Relaxed crystal structures

LiFeAsO4 (Imma), relaxed in r2SCAN+U:
{"group": "Imma", "cell": {"a": 5.846, "b": 5.934, "c": 8.198}, "sites": [["Fe", "4a", 0, 0, 0], ["Li", "4d", 0.25, 0.25, 0.75], ["As", "4e", 0, 0.25, 0.3708], ["O", "8h", 0, 0.0132, 0.2548], ["O", "8i", 0.2625, 0.25, 0.0063]]}

Li3FePtO5 (C2/m), relaxed in r2SCAN+U:
{"group": "C2/m", "cell": {"a": 15.502, "b": 3.017, "c": 8.278, "beta": 106.03}, "sites": [["Fe", "4i", 0.3015, 0, 0.9059], ["Pt", "4i", 0.9017, 0, 0.6977], ["Li", "2d", 0.5, 0, 0.5], ["Li", "2b", 0.5, 0, 0], ["Li", "4i", 0.9028, 0, 0.2278], ["Li", "4i", 0.3165, 0, 0.4032], ["O", "4i", 0.2921, 0, 0.1427], ["O", "4i", 0.8945, 0, 0.9468], ["O", "4i", 0.4917, 0, 0.7465], ["O", "4i", 0.6901, 0, 0.3407], ["O", "4i", 0.1008, 0, 0.5433]]}

Li3FePdO5 (C2/m), relaxed in r2SCAN+U:
{"group": "C2/m", "cell": {"a": 15.42, "b": 2.975, "c": 8.291, "beta": 106.02}, "sites": [["Fe", "4i", 0.3017, 0, 0.9045], ["Pd", "4i", 0.9023, 0, 0.6968], ["Li", "2d", 0.5, 0, 0.5], ["Li", "2b", 0.5, 0, 0], ["Li", "4i", 0.9015, 0, 0.2269], ["Li", "4i", 0.3146, 0, 0.4062], ["O", "4i", 0.2933, 0, 0.1432], ["O", "4i", 0.8949, 0, 0.9446], ["O", "4i", 0.4926, 0, 0.7464], ["O", "4i", 0.6904, 0, 0.341], ["O", "4i", 0.1012, 0, 0.5412]]}

Li3FePtO5 (P21/m), relaxed in r2SCAN+U:
{"group": "P2_1/m", "cell": {"a": 7.307, "b": 3.029, "c": 8.713, "beta": 104.08}, "sites": [["Fe", "2e", 0.0763, 0.25, 0.1602], ["Li", "2e", 0.1944, 0.75, 0.4665], ["Pt", "2e", 0.2585, 0.25, 0.7555], ["Li", "2e", 0.3604, 0.75, 0.0609], ["Li", "2e", 0.4615, 0.25, 0.3711], ["O", "2e", 0.2289, 0.75, 0.2437], ["O", "2e", 0.3527, 0.25, 0.5607], ["O", "2e", 0.4356, 0.75, 0.8466], ["O", "2e", 0.1353, 0.25, 0.948], ["O", "2e", 0.0772, 0.75, 0.6692]]}

Li3FePdO5 (P21/m), relaxed in r2SCAN+U:
{"group": "P2_1/m", "cell": {"a": 7.274, "b": 2.989, "c": 8.711, "beta": 104.19}, "sites": [["Fe", "2e", 0.0732, 0.25, 0.1602], ["Li", "2e", 0.1905, 0.75, 0.4673], ["Pd", "2e", 0.2594, 0.25, 0.7547], ["Li", "2e", 0.3564, 0.75, 0.0579], ["Li", "2e", 0.4604, 0.25, 0.3663], ["O", "2e", 0.2299, 0.75, 0.245], ["O", "2e", 0.3519, 0.25, 0.5619], ["O", "2e", 0.4365, 0.75, 0.8468], ["O", "2e", 0.1369, 0.25, 0.9484], ["O", "2e", 0.0765, 0.75, 0.6678]]}

Li2Lu2FeO5 (P21/m), relaxed in r2SCAN+U:
{"group": "P2_1/m", "cell": {"a": 7.738, "b": 3.278, "c": 9.103, "beta": 103.5}, "sites": [["Fe", "2e", 0.0532, 0.25, 0.1437], ["Li", "2e", 0.1118, 0.75, 0.4373], ["Lu", "2e", 0.245, 0.25, 0.7546], ["Li", "2e", 0.3408, 0.75, 0.0364], ["Lu", "2e", 0.4206, 0.25, 0.3365], ["O", "2e", 0.2398, 0.75, 0.2519], ["O", "2e", 0.3805, 0.25, 0.5663], ["O", "2e", 0.4341, 0.75, 0.8433], ["O", "2e", 0.1465, 0.25, 0.957], ["O", "2e", 0.053, 0.75, 0.6574]]}

Li2Lu2FeO5 (P21/m), relaxed in r2SCAN:
{"group": "P2_1/m", "cell": {"a": 7.684, "b": 3.283, "c": 9.08, "beta": 103.62}, "sites": [["Fe", "2e", 0.0563, 0.25, 0.1441], ["Li", "2e", 0.1147, 0.75, 0.4382], ["Lu", "2e", 0.2431, 0.25, 0.7553], ["Li", "2e", 0.3421, 0.75, 0.0373], ["Lu", "2e", 0.4198, 0.25, 0.336], ["O", "2e", 0.2379, 0.75, 0.2514], ["O", "2e", 0.3789, 0.25, 0.5661], ["O", "2e", 0.4342, 0.75, 0.8442], ["O", "2e", 0.1457, 0.25, 0.9586], ["O", "2e", 0.0507, 0.75, 0.6583]]}

Li2Lu2FeO5 (C2/m), relaxed in r2SCAN+U:
{"group": "I2/m", "cell": {"a": 7.406, "b": 4.438, "c": 6.731, "beta": 88.52}, "sites": [["Fe", "2a", 0, 0, 0], ["Lu", "4i", 0.2117, 0, 0.4278], ["Li", "4i", 0.4364, 0, 0.8069], ["O", "2b", 0, 0.5, 0], ["O", "4i", 0.2982, 0, 0.0988], ["O", "4i", 0.9329, 0, 0.2942]]}

Li2Lu2FeO5 (Cm), relaxed in r2SCAN+U:
{"group": "Im", "cell": {"a": 6.947, "b": 4.413, "c": 7.305, "beta": 92.51}, "sites": [["Fe", "2a", 0, 0, 0], ["Li", "2a", 0.7775, 0, 0.5823], ["Li", "2a", 0.3877, 0, 0.7726], ["Lu", "2a", 0.5836, 0, 0.2091], ["Lu", "2a", 0.1735, 0, 0.3931], ["O", "2a", 0.8834, 0, 0.2939], ["O", "2a", 0.6946, 0, 0.9207], ["O", "2a", 0.4869, 0, 0.4912], ["O", "2a", 0.272, 0, 0.1124], ["O", "2a", 0.0869, 0, 0.6885]]}
